Relaxed structures: Fd-3m HfMo2(100) on F-43m BeS(100)

4 cells of HfMo2(100) on 10 of BeS(100), with [01-1] along [02-1]; the film is strained by +2.1% and +2.1% in the plane and −2.2% along its normal. The learned potential PET-MAD placed the film on the substrate, for up to three pairs of terminations. DFT then relaxed up to 6 Å on each side of the interface, with the rest of the substrate held and the rest of the film rigid, and the same atoms of each slab alone.

The interface (80 Be, 28 Hf, 56 Mo and 80 S atoms), relaxed in r2SCAN+rVV10:
244
Lattice="-3.4399 10.3196 0 -10.3196 -3.4399 0 0 0 44.8" pbc="T T F"
Be -6.879 0.002 7.054
Be 0 0.002 7.054
Be -10.319 3.442 7.054
Be -3.439 3.442 7.054
Be -6.879 6.881 7.054
S -6.879 -1.857 7.219
S -10.322 -1.58 7.218
S -10.319 1.583 7.219
S -3.44 1.583 7.219
S -6.882 1.859 7.218
S -6.879 5.022 7.219
S -10.322 5.299 7.218
S -3.443 5.299 7.218
S -3.439 8.462 7.219
S -6.882 8.739 7.218
Be -8.601 -1.721 8.47
Be -8.599 1.717 8.472
Be -5.161 1.719 8.47
Be -1.719 1.717 8.472
Be -12.039 5.157 8.472
Be -8.601 5.159 8.47
Be -5.159 5.157 8.472
Be -1.721 5.159 8.47
Be -8.599 8.596 8.472
Be -5.161 8.598 8.47
S -8.594 -0.001 9.696
S -5.166 -0.002 9.695
S -1.714 -0.001 9.696
S -12.034 3.439 9.696
S -8.605 3.438 9.695
S -5.154 3.439 9.696
S -1.726 3.438 9.695
S -12.045 6.878 9.695
S -8.594 6.879 9.696
S -5.166 6.878 9.695
Be -10.319 0 10.905
Be -6.88 0 10.913
Be -3.439 0 10.905
Be 0 0 10.913
Be -10.32 3.44 10.913
Be -6.879 3.44 10.905
Be -3.44 3.44 10.913
Be -10.319 6.88 10.905
Be -6.88 6.88 10.913
Be -3.439 6.88 10.905
S -10.32 -1.72 12.108
S -6.88 -1.72 12.108
S -10.32 1.72 12.108
S -6.88 1.72 12.108
S -3.44 1.72 12.108
S -10.32 5.16 12.108
S -6.88 5.16 12.108
S -3.44 5.16 12.108
S -6.88 8.6 12.108
S -3.44 8.6 12.108
Be -8.6 -1.72 13.325
Be -5.16 -1.72 13.325
Be -8.6 1.72 13.325
Be -5.16 1.72 13.325
Be -1.72 1.72 13.325
Be -12.04 5.16 13.325
Be -8.6 5.16 13.325
Be -5.16 5.16 13.325
Be -1.72 5.16 13.325
Be -5.16 8.6 13.325
S -8.6 0 14.541
S -5.16 0 14.541
S -1.72 0 14.541
S -12.04 3.44 14.541
S -8.6 3.44 14.541
S -5.16 3.44 14.541
S -1.72 3.44 14.541
S -12.04 6.88 14.541
S -8.6 6.88 14.541
S -5.16 6.88 14.541
Be -10.32 0 15.757
Be -6.88 0 15.757
Be -3.44 0 15.757
Be 0 0 15.757
Be -10.32 3.44 15.757
Be -6.88 3.44 15.757
Be -3.44 3.44 15.757
Be -10.32 6.88 15.757
Be -6.88 6.88 15.757
Be -3.44 6.88 15.757
S -10.32 -1.72 16.973
S -6.88 -1.72 16.973
S -10.32 1.72 16.973
S -6.88 1.72 16.973
S -3.44 1.72 16.973
S -10.32 5.16 16.973
S -6.88 5.16 16.973
S -3.44 5.16 16.973
S -6.88 8.6 16.973
S -3.44 8.6 16.973
Be -8.6 -1.72 18.189
Be -5.16 -1.72 18.189
Be -8.6 1.72 18.189
Be -5.16 1.72 18.189
Be -1.72 1.72 18.189
Be -12.04 5.16 18.189
Be -8.6 5.16 18.189
Be -5.16 5.16 18.189
Be -1.72 5.16 18.189
Be -5.16 8.6 18.189
S -8.6 0 19.406
S -5.16 0 19.406
S -1.72 0 19.406
S -12.04 3.44 19.406
S -8.6 3.44 19.406
S -5.16 3.44 19.406
S -1.72 3.44 19.406
S -12.04 6.88 19.406
S -8.6 6.88 19.406
S -5.16 6.88 19.406
Be -10.317 0.013 20.59
Be -6.881 -0.013 20.618
Be -3.44 -0.014 20.624
Be -10.319 3.451 20.611
Be -6.874 3.453 20.623
Be -3.45 3.462 20.617
Be -13.754 6.875 20.617
Be -10.33 6.91 20.626
Be -6.878 6.891 20.604
Be -3.443 6.872 20.615
S -10.307 -1.69 21.796
S -10.291 1.714 21.802
S -6.895 1.702 21.824
S -3.465 1.74 21.812
S -10.344 5.189 21.816
S -6.872 5.195 21.814
S -6.858 8.578 21.832
S -3.461 8.58 21.831
S -6.881 -1.696 21.889
S -3.445 5.173 21.861
Be -5.19 1.649 23.008
Be -11.988 1.732 23.006
Be -1.716 1.712 22.965
Be -12.072 5.094 23.003
Be -8.605 5.21 23.003
Be -8.63 -1.583 23.063
Be -8.595 1.74 23.059
Be -5.177 5.332 23.076
Be -8.541 8.568 23.084
Be -5.157 8.561 23.11
S -5.016 -0.016 24.248
S -1.766 0.035 24.154
S -11.886 3.411 24.222
S -1.654 3.417 24.204
S -8.632 3.493 24.152
S -5.425 3.463 24.196
S -12.342 6.925 24.209
S -8.516 6.84 24.303
S -8.656 0.095 24.441
S -5.14 6.92 24.45
Be -3.51 3.358 24.927
Be -10.394 6.825 24.874
Be -10.373 0.139 25.721
Be -11.86 5.68 26.041
Mo -8.173 -1.853 26.138
Mo -3.242 0.117 26.106
Mo -0.418 0.534 26.129
Be -4.994 2.253 26.058
Mo -10.137 3.483 26.074
Mo -7.273 3.951 26.12
Mo -4.744 5.055 26.12
Mo -5.834 -1.134 26.236
Mo -2.434 5.824 26.246
Hf -7.815 1.13 27.023
Hf -4.41 8.002 27.015
Hf -2.621 2.807 27.208
Hf -9.487 6.23 27.155
Mo -9.996 -1.029 27.947
Mo -10.841 1.568 27.879
Mo -6.542 5.845 27.949
Mo -7.429 8.472 27.916
Mo -4.878 0.697 28.023
Mo -11.759 4.113 28.002
Mo -5.726 3.278 28.09
Mo -12.613 6.727 28.07
Hf -7.03 -1.469 28.924
Hf -1.853 0.245 28.89
Hf -8.728 3.687 28.877
Hf -3.591 5.422 28.932
Mo -9.157 0.697 29.791
Mo -6.603 1.517 29.84
Mo -1.392 3.28 29.824
Mo -10.883 5.843 29.838
Mo -8.281 6.71 29.808
Mo -5.718 7.578 29.782
Mo -3.155 8.403 29.83
Mo -4.005 2.413 29.855
Hf -4.418 -0.622 30.739
Hf -11.297 2.824 30.737
Hf -9.606 -2.314 30.756
Hf -6.169 4.574 30.752
Mo -7.443 -0.177 31.655
Mo -2.283 1.543 31.655
Mo -8.303 2.402 31.654
Mo -3.144 4.122 31.654
Mo -9.163 4.983 31.655
Mo -4.003 6.703 31.655
Mo -10.023 7.562 31.654
Mo -4.864 9.282 31.654
Hf -10.451 0.253 32.576
Hf -5.292 1.973 32.576
Hf -12.171 5.413 32.576
Hf -7.011 7.133 32.576
Mo -8.3 -1.897 33.495
Mo -5.72 -1.036 33.496
Mo -3.14 -0.177 33.495
Mo -0.56 0.684 33.496
Mo -10.02 3.263 33.495
Mo -7.44 4.124 33.496
Mo -4.86 4.983 33.495
Mo -2.28 5.844 33.496
Hf -7.874 1.111 34.392
Hf -2.714 2.831 34.392
Hf -9.594 6.271 34.392
Hf -4.434 7.991 34.392
Mo -10.021 -1.042 35.322
Mo -4.861 0.678 35.322
Mo -10.88 1.536 35.316
Mo -5.721 3.256 35.316
Mo -11.741 4.118 35.322
Mo -6.581 5.838 35.322
Mo -12.6 6.696 35.316
Mo -7.441 8.416 35.316
Hf -7.011 -1.478 36.201
Hf -1.851 0.242 36.201
Hf -8.731 3.682 36.201
Hf -3.571 5.402 36.201
Mo -9.05 0.712 37.07
Mo -6.684 1.504 37.064
Mo -3.89 2.432 37.07
Mo -1.524 3.224 37.064
Mo -10.77 5.872 37.07
Mo -8.404 6.664 37.064
Mo -5.61 7.592 37.07
Mo -3.244 8.384 37.064
Hf -9.587 -2.35 37.804
Hf -4.427 -0.63 37.804
Hf -11.307 2.809 37.804
Hf -6.147 4.529 37.804

The strained slab of Fd-3m HfMo2(100) alone (28 Hf and 56 Mo atoms), relaxed in r2SCAN+rVV10:
84
Lattice="-3.4399 10.3196 0 -10.3196 -3.4399 0 0 0 25.6" pbc="T T F"
Mo -8.071 -1.763 7.048
Mo -5.996 -1.079 7.041
Mo -2.91 -0.043 7.048
Mo -0.836 0.641 7.041
Mo -9.789 3.39 7.048
Mo -7.719 4.087 7.042
Mo -4.628 5.111 7.047
Mo -2.558 5.808 7.042
Hf -7.892 1.159 7.872
Hf -2.732 2.88 7.872
Hf -9.616 6.318 7.872
Hf -4.456 8.038 7.872
Mo -10.05 -0.97 8.719
Mo -4.89 0.75 8.719
Mo -10.896 1.568 8.72
Mo -5.736 3.288 8.719
Mo -11.772 4.189 8.719
Mo -6.612 5.909 8.719
Mo -12.618 6.727 8.72
Mo -7.458 8.447 8.719
Hf -7.034 -1.422 9.728
Hf -1.874 0.298 9.728
Hf -8.754 3.738 9.728
Hf -3.594 5.458 9.728
Mo -9.178 0.73 10.575
Mo -6.609 1.587 10.575
Mo -4.018 2.45 10.575
Mo -1.449 3.307 10.575
Mo -10.899 5.89 10.575
Mo -8.33 6.746 10.575
Mo -5.739 7.61 10.575
Mo -3.17 8.466 10.575
Hf -9.613 -2.282 11.518
Hf -4.454 -0.562 11.518
Hf -11.333 2.878 11.518
Hf -6.174 4.598 11.518
Mo -7.463 -0.131 12.424
Mo -2.303 1.589 12.424
Mo -8.324 2.448 12.424
Mo -3.164 4.168 12.424
Mo -9.183 5.029 12.424
Mo -4.023 6.748 12.424
Mo -10.044 7.607 12.424
Mo -4.884 9.328 12.424
Hf -10.472 0.298 13.346
Hf -5.312 2.018 13.346
Hf -12.192 5.458 13.346
Hf -7.032 7.178 13.346
Mo -8.321 -1.852 14.264
Mo -5.741 -0.991 14.265
Mo -3.161 -0.132 14.264
Mo -0.581 0.729 14.265
Mo -10.041 3.308 14.264
Mo -7.461 4.169 14.265
Mo -4.881 5.028 14.264
Mo -2.301 5.889 14.265
Hf -7.894 1.157 15.161
Hf -2.734 2.877 15.161
Hf -9.614 6.316 15.161
Hf -4.454 8.036 15.161
Mo -10.041 -0.996 16.092
Mo -4.882 0.724 16.092
Mo -10.901 1.581 16.085
Mo -5.741 3.301 16.085
Mo -11.761 4.164 16.092
Mo -6.602 5.884 16.092
Mo -12.621 6.741 16.085
Mo -7.461 8.461 16.085
Hf -7.032 -1.433 16.97
Hf -1.872 0.287 16.97
Hf -8.752 3.727 16.97
Hf -3.592 5.447 16.97
Mo -9.07 0.758 17.839
Mo -6.705 1.549 17.833
Mo -3.911 2.478 17.839
Mo -1.545 3.269 17.833
Mo -10.79 5.918 17.839
Mo -8.425 6.709 17.833
Mo -5.63 7.637 17.839
Mo -3.265 8.429 17.833
Hf -9.607 -2.305 18.573
Hf -4.448 -0.585 18.573
Hf -11.328 2.855 18.573
Hf -6.168 4.575 18.573

The interface (80 Be, 28 Hf, 56 Mo and 80 S atoms), relaxed in r2SCAN+rVV10:
244
Lattice="-3.4399 10.3196 0 -10.3196 -3.4399 0 0 0 44.8" pbc="T T F"
Be -6.879 0.002 7.078
Be 0 0.002 7.078
Be -10.319 3.442 7.078
Be -3.439 3.442 7.078
Be -6.879 6.881 7.078
S -6.879 -1.857 7.244
S -10.322 -1.58 7.243
S -10.319 1.583 7.244
S -3.44 1.583 7.244
S -6.882 1.859 7.243
S -6.879 5.022 7.244
S -10.322 5.299 7.243
S -3.443 5.299 7.243
S -3.439 8.462 7.244
S -6.882 8.739 7.243
Be -8.601 -1.721 8.495
Be -8.599 1.717 8.496
Be -5.161 1.719 8.495
Be -1.719 1.717 8.496
Be -12.039 5.157 8.496
Be -8.601 5.159 8.495
Be -5.159 5.157 8.496
Be -1.721 5.159 8.495
Be -8.599 8.596 8.496
Be -5.161 8.598 8.495
S -8.594 -0.001 9.72
S -5.166 -0.002 9.72
S -1.714 -0.001 9.72
S -12.034 3.439 9.72
S -8.605 3.438 9.72
S -5.154 3.439 9.72
S -1.726 3.438 9.72
S -12.045 6.878 9.72
S -8.594 6.879 9.72
S -5.166 6.878 9.72
Be -10.319 0 10.929
Be -6.88 0 10.938
Be -3.439 0 10.929
Be 0 0 10.938
Be -10.32 3.44 10.938
Be -6.879 3.44 10.929
Be -3.44 3.44 10.938
Be -10.319 6.88 10.929
Be -6.88 6.88 10.938
Be -3.439 6.88 10.929
S -10.32 -1.72 12.133
S -6.88 -1.72 12.133
S -10.32 1.72 12.133
S -6.88 1.72 12.133
S -3.44 1.72 12.133
S -10.32 5.16 12.133
S -6.88 5.16 12.133
S -3.44 5.16 12.133
S -6.88 8.6 12.133
S -3.44 8.6 12.133
Be -8.6 -1.72 13.349
Be -5.16 -1.72 13.349
Be -8.6 1.72 13.349
Be -5.16 1.72 13.349
Be -1.72 1.72 13.349
Be -12.04 5.16 13.349
Be -8.6 5.16 13.349
Be -5.16 5.16 13.349
Be -1.72 5.16 13.349
Be -5.16 8.6 13.349
S -8.6 0 14.566
S -5.16 0 14.566
S -1.72 0 14.566
S -12.04 3.44 14.566
S -8.6 3.44 14.566
S -5.16 3.44 14.566
S -1.72 3.44 14.566
S -12.04 6.88 14.566
S -8.6 6.88 14.566
S -5.16 6.88 14.566
Be -10.32 0 15.782
Be -6.88 0 15.782
Be -3.44 0 15.782
Be 0 0 15.782
Be -10.32 3.44 15.782
Be -6.88 3.44 15.782
Be -3.44 3.44 15.782
Be -10.32 6.88 15.782
Be -6.88 6.88 15.782
Be -3.44 6.88 15.782
S -10.32 -1.72 16.998
S -6.88 -1.72 16.998
S -10.32 1.72 16.998
S -6.88 1.72 16.998
S -3.44 1.72 16.998
S -10.32 5.16 16.998
S -6.88 5.16 16.998
S -3.44 5.16 16.998
S -6.88 8.6 16.998
S -3.44 8.6 16.998
Be -8.6 -1.72 18.214
Be -5.16 -1.72 18.214
Be -8.6 1.72 18.214
Be -5.16 1.72 18.214
Be -1.72 1.72 18.214
Be -12.04 5.16 18.214
Be -8.6 5.16 18.214
Be -5.16 5.16 18.214
Be -1.72 5.16 18.214
Be -5.16 8.6 18.214
S -8.6 0 19.43
S -5.16 0 19.43
S -1.72 0 19.43
S -12.04 3.44 19.43
S -8.6 3.44 19.43
S -5.16 3.44 19.43
S -1.72 3.44 19.43
S -12.04 6.88 19.43
S -8.6 6.88 19.43
S -5.16 6.88 19.43
Be -10.326 0.021 20.65
Be -6.886 0.032 20.634
Be -3.431 0.008 20.63
Be -0.009 0.007 20.642
Be -3.438 3.431 20.638
Be -10.317 6.866 20.619
Be -3.45 6.879 20.646
Be -10.309 3.408 20.653
Be -6.886 3.449 20.658
Be -6.867 6.856 20.659
S -10.362 -1.694 21.843
S -6.895 -1.715 21.777
S -10.269 5.134 21.833
S -6.834 8.605 21.831
S -10.302 1.705 21.924
S -3.434 1.713 21.858
S -6.925 1.752 21.879
S -6.857 5.143 21.927
S -3.433 5.146 21.856
S -3.479 8.606 21.861
Be -12.011 5.134 22.948
Be -8.583 8.604 22.91
Be -8.618 -1.659 22.988
Be -5.192 1.733 23.029
Be -1.721 1.719 23.11
Be -8.599 5.092 23.145
Be -5.096 5.09 23.125
Be -1.738 5.137 23.077
Be -5.188 8.662 23.146
Be -8.593 1.726 23.234
S -12.082 6.877 24.028
S -5.372 -0.056 24.125
S -12.018 3.473 24.222
S -8.604 6.945 24.209
S -4.972 3.366 24.33
S -5.127 6.888 24.333
S -8.513 -0.064 24.37
S -1.738 3.377 24.427
S -1.798 0.064 24.46
S -8.618 3.452 24.501
Be -3.842 0.713 25.063
Be -10.523 7.441 25.124
Be -10.208 -0.34 25.412
Be -3.341 7.31 25.416
Be -6.826 6.49 25.495
Hf -11.888 1.814 26.147
Hf -10.044 -3.348 26.181
Hf -6.66 3.558 26.17
Hf -8.328 8.685 26.203
Mo -3.592 2.968 26.537
Mo -8.897 1.334 26.784
Mo -9.683 3.995 26.85
Mo -5.343 8.138 26.819
Mo -8.017 -1.059 26.92
Mo -2.668 0.561 26.938
Mo -4.52 5.731 26.912
Mo -10.424 6.317 27.212
Hf -5.725 0.997 27.848
Hf -10.925 -0.779 27.903
Hf -12.699 4.363 27.928
Hf -7.47 6.058 27.965
Mo -6.192 -2.055 28.694
Mo -10.512 2.232 28.699
Mo -7.938 3.078 28.694
Mo -5.308 3.913 28.69
Mo -2.798 4.78 28.689
Mo -12.191 7.389 28.695
Mo -7.002 9.115 28.729
Mo -4.445 9.944 28.761
Hf -8.339 0.092 29.605
Hf -3.192 1.816 29.646
Hf -4.915 6.937 29.647
Hf -10.068 5.19 29.699
Mo -10.473 -2.065 30.579
Mo -5.338 -0.347 30.565
Mo -11.362 0.502 30.561
Mo -6.196 2.213 30.55
Mo -12.215 3.058 30.584
Mo -7.052 4.776 30.587
Mo -13.086 5.667 30.588
Mo -7.912 7.407 30.584
Hf -9.205 2.648 31.481
Hf -4.045 4.368 31.481
Hf -10.925 7.808 31.481
Hf -5.765 9.528 31.481
Mo -9.635 -0.361 32.403
Mo -7.054 0.5 32.402
Mo -4.475 1.359 32.403
Mo -1.895 2.22 32.402
Mo -11.355 4.799 32.403
Mo -8.774 5.66 32.402
Mo -6.195 6.519 32.403
Mo -3.615 7.38 32.402
Hf -11.782 1.789 33.321
Hf -6.622 3.509 33.321
Hf -13.502 6.948 33.321
Hf -8.342 8.668 33.321
Mo -7.912 -1.222 34.25
Mo -2.752 0.498 34.25
Mo -8.773 1.36 34.251
Mo -3.614 3.08 34.251
Mo -9.632 3.938 34.25
Mo -4.472 5.658 34.25
Mo -10.493 6.519 34.251
Mo -5.333 8.239 34.251
Hf -10.921 -0.791 35.105
Hf -5.761 0.928 35.105
Hf -12.641 4.368 35.105
Hf -7.481 6.088 35.105
Mo -10.487 2.224 36.095
Mo -7.919 3.083 36.098
Mo -5.327 3.944 36.095
Mo -2.759 4.803 36.098
Mo -12.207 7.384 36.095
Mo -9.639 8.243 36.098
Mo -7.047 9.104 36.095
Mo -4.479 9.963 36.098
Hf -8.336 0.078 36.91
Hf -3.176 1.798 36.91
Hf -10.056 5.237 36.91
Hf -4.896 6.957 36.91
Mo -10.564 -1.845 37.795
Mo -5.404 -0.125 37.795
Mo -11.269 0.268 37.798
Mo -6.109 1.988 37.798
Mo -12.284 3.315 37.795
Mo -7.124 5.035 37.795
Mo -12.989 5.428 37.798
Mo -7.829 7.147 37.798

The strained slab of Fd-3m HfMo2(100) alone (28 Hf and 56 Mo atoms), relaxed in r2SCAN+rVV10:
84
Lattice="-3.4399 10.3196 0 -10.3196 -3.4399 0 0 0 25.6" pbc="T T F"
Hf -11.83 1.783 7.017
Hf -6.607 3.525 7.017
Hf -13.487 6.964 7.017
Hf -8.39 8.663 7.017
Mo -7.969 -1.101 7.783
Mo -2.792 0.577 7.759
Mo -8.764 1.29 7.759
Mo -3.591 2.969 7.783
Mo -9.672 4.018 7.759
Mo -4.529 5.779 7.782
Mo -10.471 6.409 7.783
Mo -5.324 8.169 7.759
Hf -10.938 -0.786 8.659
Hf -5.778 0.934 8.659
Hf -12.658 4.374 8.659
Hf -7.498 6.094 8.659
Mo -10.505 2.225 9.472
Mo -7.932 3.083 9.472
Mo -5.338 3.948 9.467
Mo -2.779 4.801 9.467
Mo -12.218 7.388 9.467
Mo -9.658 8.241 9.467
Mo -7.065 9.105 9.472
Mo -4.492 9.963 9.473
Hf -8.36 0.079 10.433
Hf -3.197 1.789 10.433
Hf -10.076 5.229 10.432
Hf -4.92 6.959 10.433
Mo -10.503 -2.088 11.344
Mo -5.345 -0.368 11.344
Mo -11.372 0.515 11.344
Mo -6.212 2.236 11.344
Mo -12.225 3.072 11.344
Mo -7.064 4.792 11.344
Mo -13.091 5.676 11.344
Mo -7.933 7.395 11.344
Hf -9.218 2.654 12.253
Hf -4.058 4.373 12.253
Hf -10.938 7.813 12.253
Hf -5.778 9.533 12.253
Mo -9.648 -0.356 13.174
Mo -7.068 0.505 13.174
Mo -4.488 1.364 13.174
Mo -1.908 2.225 13.174
Mo -11.368 4.804 13.174
Mo -8.788 5.665 13.174
Mo -6.208 6.524 13.174
Mo -3.628 7.385 13.174
Hf -11.796 1.794 14.093
Hf -6.636 3.514 14.093
Hf -13.515 6.954 14.093
Hf -8.356 8.674 14.093
Mo -7.925 -1.216 15.022
Mo -2.766 0.504 15.022
Mo -8.787 1.365 15.023
Mo -3.627 3.085 15.023
Mo -9.645 3.943 15.022
Mo -4.486 5.663 15.022
Mo -10.507 6.525 15.023
Mo -5.347 8.245 15.023
Hf -10.934 -0.786 15.876
Hf -5.774 0.934 15.876
Hf -12.654 4.374 15.876
Hf -7.494 6.094 15.876
Mo -6.212 -2.071 16.869
Mo -1.053 -0.351 16.869
Mo -10.5 2.23 16.866
Mo -7.932 3.089 16.869
Mo -5.34 3.95 16.866
Mo -2.773 4.809 16.869
Mo -12.22 7.39 16.866
Mo -7.06 9.11 16.866
Hf -8.349 0.083 17.681
Hf -3.19 1.803 17.681
Hf -10.069 5.243 17.681
Hf -4.91 6.963 17.681
Mo -10.577 -1.84 18.567
Mo -5.418 -0.12 18.567
Mo -11.282 0.273 18.57
Mo -6.123 1.993 18.57
Mo -12.297 3.32 18.567
Mo -7.138 5.04 18.567
Mo -13.002 5.433 18.57
Mo -7.842 7.153 18.57

The interface (80 Be, 28 Hf, 56 Mo and 80 S atoms), relaxed in r2SCAN+rVV10:
244
Lattice="-3.4399 10.3196 0 -10.3196 -3.4399 0 0 0 44.8" pbc="T T F"
Be -6.879 0.002 6.922
Be 0 0.002 6.922
Be -10.319 3.442 6.922
Be -3.439 3.442 6.922
Be -6.879 6.881 6.922
S -6.879 -1.857 7.088
S -10.322 -1.58 7.087
S -10.319 1.583 7.088
S -3.44 1.583 7.088
S -6.882 1.859 7.087
S -6.879 5.022 7.088
S -10.322 5.299 7.087
S -3.443 5.299 7.087
S -3.439 8.462 7.088
S -6.882 8.739 7.087
Be -8.601 -1.721 8.339
Be -8.599 1.717 8.34
Be -5.161 1.719 8.339
Be -1.719 1.717 8.34
Be -12.039 5.157 8.34
Be -8.601 5.159 8.339
Be -5.159 5.157 8.34
Be -1.721 5.159 8.339
Be -8.599 8.596 8.34
Be -5.161 8.598 8.339
S -8.594 -0.001 9.565
S -5.166 -0.002 9.564
S -1.714 -0.001 9.565
S -12.034 3.439 9.565
S -8.605 3.438 9.564
S -5.154 3.439 9.565
S -1.726 3.438 9.564
S -12.045 6.878 9.564
S -8.594 6.879 9.565
S -5.166 6.878 9.564
Be -10.319 0 10.774
Be -6.88 0 10.782
Be -3.439 0 10.774
Be 0 0 10.782
Be -10.32 3.44 10.782
Be -6.879 3.44 10.774
Be -3.44 3.44 10.782
Be -10.319 6.88 10.774
Be -6.88 6.88 10.782
Be -3.439 6.88 10.774
S -10.32 -1.72 11.977
S -6.88 -1.72 11.977
S -10.32 1.72 11.977
S -6.88 1.72 11.977
S -3.44 1.72 11.977
S -10.32 5.16 11.977
S -6.88 5.16 11.977
S -3.44 5.16 11.977
S -6.88 8.6 11.977
S -3.44 8.6 11.977
Be -8.6 -1.72 13.193
Be -5.16 -1.72 13.193
Be -8.6 1.72 13.193
Be -5.16 1.72 13.193
Be -1.72 1.72 13.193
Be -12.04 5.16 13.193
Be -8.6 5.16 13.193
Be -5.16 5.16 13.193
Be -1.72 5.16 13.193
Be -5.16 8.6 13.193
S -8.6 0 14.409
S -5.16 0 14.409
S -1.72 0 14.409
S -12.04 3.44 14.409
S -8.6 3.44 14.409
S -5.16 3.44 14.409
S -1.72 3.44 14.409
S -12.04 6.88 14.409
S -8.6 6.88 14.409
S -5.16 6.88 14.409
Be -10.32 0 15.626
Be -6.88 0 15.626
Be -3.44 0 15.626
Be 0 0 15.626
Be -10.32 3.44 15.626
Be -6.88 3.44 15.626
Be -3.44 3.44 15.626
Be -10.32 6.88 15.626
Be -6.88 6.88 15.626
Be -3.44 6.88 15.626
S -10.32 -1.72 16.842
S -6.88 -1.72 16.842
S -10.32 1.72 16.842
S -6.88 1.72 16.842
S -3.44 1.72 16.842
S -10.32 5.16 16.842
S -6.88 5.16 16.842
S -3.44 5.16 16.842
S -6.88 8.6 16.842
S -3.44 8.6 16.842
Be -8.6 -1.72 18.058
Be -5.16 -1.72 18.058
Be -8.6 1.72 18.058
Be -5.16 1.72 18.058
Be -1.72 1.72 18.058
Be -12.04 5.16 18.058
Be -8.6 5.16 18.058
Be -5.16 5.16 18.058
Be -1.72 5.16 18.058
Be -5.16 8.6 18.058
S -8.6 0 19.274
S -5.16 0 19.274
S -1.72 0 19.274
S -12.04 3.44 19.274
S -8.6 3.44 19.274
S -5.16 3.44 19.274
S -1.72 3.44 19.274
S -12.04 6.88 19.274
S -8.6 6.88 19.274
S -5.16 6.88 19.274
Be -10.324 -0.024 20.51
Be -6.897 -0.001 20.468
Be -3.435 -0.025 20.471
Be -3.432 3.417 20.486
Be -10.339 3.455 20.5
Be -6.879 3.458 20.457
Be -13.739 6.851 20.508
Be -10.325 6.893 20.476
Be -6.88 6.925 20.475
Be -3.422 6.896 20.519
S -6.941 1.73 21.626
S -6.894 5.204 21.627
S -10.315 -1.786 21.741
S -6.861 -1.719 21.693
S -10.344 1.729 21.712
S -3.456 1.663 21.67
S -3.405 5.149 21.689
S -10.367 5.205 21.723
S -6.817 8.623 21.731
S -3.392 8.61 21.818
Be -5.22 1.68 22.8
Be -8.599 5.228 22.832
Be -5.164 5.229 22.803
Be -8.565 -1.663 22.903
Be -5.116 -1.636 22.884
Be -1.782 1.432 22.921
Be -8.628 1.812 22.901
Be -1.716 4.978 22.936
Be -12.005 5.305 23.05
Be -5.118 8.593 23.071
S -5.431 3.459 23.799
S -8.432 0.08 24.028
S -1.682 3.166 23.959
S -8.451 6.934 24.024
S -8.872 3.635 24.14
S -4.936 6.795 24.118
S -5.232 0.05 24.173
S -1.79 -0.079 24.401
S -11.99 6.979 24.5
S -11.936 2.54 24.809
Be -7.1 3.283 25.06
Be -10.024 7.312 25.209
Be -2.742 4.152 25.404
Mo -10.227 0.384 25.611
Mo -11.411 4.746 25.558
Be -3.805 -0.172 25.662
Mo -4.763 2.305 25.731
Mo -6.628 7.339 25.779
Be -9.255 -1.801 25.92
Hf -6.988 0.099 26.283
Hf -1.762 1.777 26.407
Hf -3.577 6.892 26.37
Hf -8.636 5.292 26.479
Mo -13.23 6.404 27.12
Mo -9.083 2.274 27.249
Mo -11.62 1.512 27.303
Mo -6.47 3.064 27.319
Mo -10.95 7.336 27.341
Mo -8.37 8.262 27.328
Mo -5.617 9.054 27.331
Mo -3.936 3.918 27.441
Hf -9.546 -0.705 28.2
Hf -4.33 0.892 28.238
Hf -11.234 4.429 28.261
Hf -6.093 6.093 28.262
Mo -6.514 -1.187 29.079
Mo -1.328 0.49 29.064
Mo -7.412 1.361 29.124
Mo -8.246 3.947 29.111
Mo -3.083 5.703 29.141
Mo -3.939 8.272 29.111
Mo -2.176 3.087 29.155
Mo -9.108 6.523 29.173
Hf -12.121 6.978 30.027
Hf -6.936 8.681 30.047
Hf -10.375 1.824 30.056
Hf -5.226 3.514 30.094
Mo -10.82 -1.22 30.938
Mo -5.668 0.502 30.946
Mo -8.248 -0.351 30.975
Mo -3.076 1.352 30.978
Mo -12.55 3.964 30.952
Mo -9.974 4.814 30.985
Mo -7.382 5.661 30.97
Mo -4.798 6.53 30.994
Hf -7.816 2.658 31.89
Hf -2.656 4.378 31.89
Hf -9.536 7.818 31.89
Hf -4.376 9.538 31.89
Mo -9.106 -2.072 32.811
Mo -3.947 -0.352 32.811
Mo -9.967 0.507 32.81
Mo -4.807 2.227 32.81
Mo -10.826 3.088 32.811
Mo -5.667 4.808 32.811
Mo -11.687 5.667 32.81
Mo -6.527 7.387 32.81
Hf -6.963 0.073 33.715
Hf -1.803 1.793 33.715
Hf -8.682 5.233 33.715
Hf -3.523 6.953 33.715
Mo -11.689 1.365 34.598
Mo -6.529 3.085 34.598
Mo -13.409 6.525 34.598
Mo -8.249 8.245 34.598
Mo -9.106 2.224 34.687
Mo -3.946 3.944 34.687
Mo -10.826 7.384 34.687
Mo -5.666 9.104 34.687
Hf -9.535 -0.784 35.559
Hf -4.375 0.936 35.559
Hf -11.255 4.376 35.559
Hf -6.095 6.096 35.559
Mo -6.511 -1.192 36.478
Mo -1.352 0.529 36.478
Mo -7.359 1.361 36.477
Mo -2.199 3.081 36.477
Mo -8.231 3.968 36.478
Mo -3.071 5.688 36.478
Mo -9.079 6.521 36.477
Mo -3.919 8.241 36.477
Hf -10.487 1.767 37.213
Hf -5.327 3.487 37.213
Hf -12.207 6.927 37.213
Hf -7.047 8.647 37.213
Mo -10.906 -1.236 37.972
Mo -5.746 0.484 37.972
Mo -12.626 3.924 37.972
Mo -7.466 5.644 37.972
